Relaxed point defects in Sc6Mg2N (Fm-3m)

Each is one defect in a periodic cell, named by the atoms that it adds and removes. Nearby atoms may have rearranged, and its site needn't be the most stable one. Unless it was free, the lattice is the bulk crystal's, which may come from another functional.

One N vacancy (Mg12N5Sc36, net moment 4.3 μB), relaxed in r2SCAN:
53
Lattice="9.1359 4.568 -4.568 -13.7039 -18.2719 4.568 -18.2719 0 0" pbc="T T T"
Sc -6.876 4.567 -4.567
Sc 2.212 4.567 -4.567
Sc -13.697 0 -2.351
Sc -4.575 0 -2.352
Mg -11.418 -2.284 -2.286
Mg -6.854 -2.286 -2.284
Mg -2.288 -2.288 -2.286
Mg 2.288 -2.286 -2.288
Sc -0.001 0 -2.26
Mg -11.421 2.281 -2.281
Mg -6.851 2.28 -2.28
Mg -2.285 2.288 -2.288
Mg 2.285 2.287 -2.287
Sc -13.703 -4.563 -2.216
Sc -4.568 -4.568 -2.211
Sc -9.134 -0.007 -2.215
Sc -13.702 -11.489 0.007
Sc -18.265 -11.353 0
Sc -9.143 -11.352 0
Sc -4.569 -11.444 0
Sc -20.487 -9.129 -0.001
N -18.272 -9.139 -0.003
Sc -16.057 -9.137 0.007
Sc -11.352 -9.134 0.007
N -9.136 -9.136 0
Sc -6.92 -9.129 0.002
Sc -18.272 -6.925 0
Sc -9.135 -6.92 -0.005
Sc -13.705 -6.784 0.005
Sc -4.568 -6.779 0
Sc -15.92 -4.575 -0.002
N -13.704 -4.568 0
Sc -11.488 -4.569 -0.007
Sc -6.783 -4.567 -0.007
N -4.568 -4.565 0.003
Sc -2.353 -4.575 0.001
Sc -13.697 -2.352 0
Sc -4.575 -2.351 0
Sc -18.271 -2.26 0
Sc -9.138 -2.215 -0.007
Sc -11.348 0.001 -0.001
N -9.136 0 0
Sc -2.26 0.001 -0.001
Sc -13.706 -13.697 2.215
Sc -18.272 -9.136 2.211
Sc -9.137 -9.141 2.216
Sc -22.839 -13.704 2.26
Mg -25.128 -11.418 2.288
Mg -20.552 -11.416 2.286
Mg -15.986 -11.418 2.284
Mg -11.422 -11.42 2.286
Sc -18.265 -13.704 2.352
Sc -9.143 -13.704 2.351
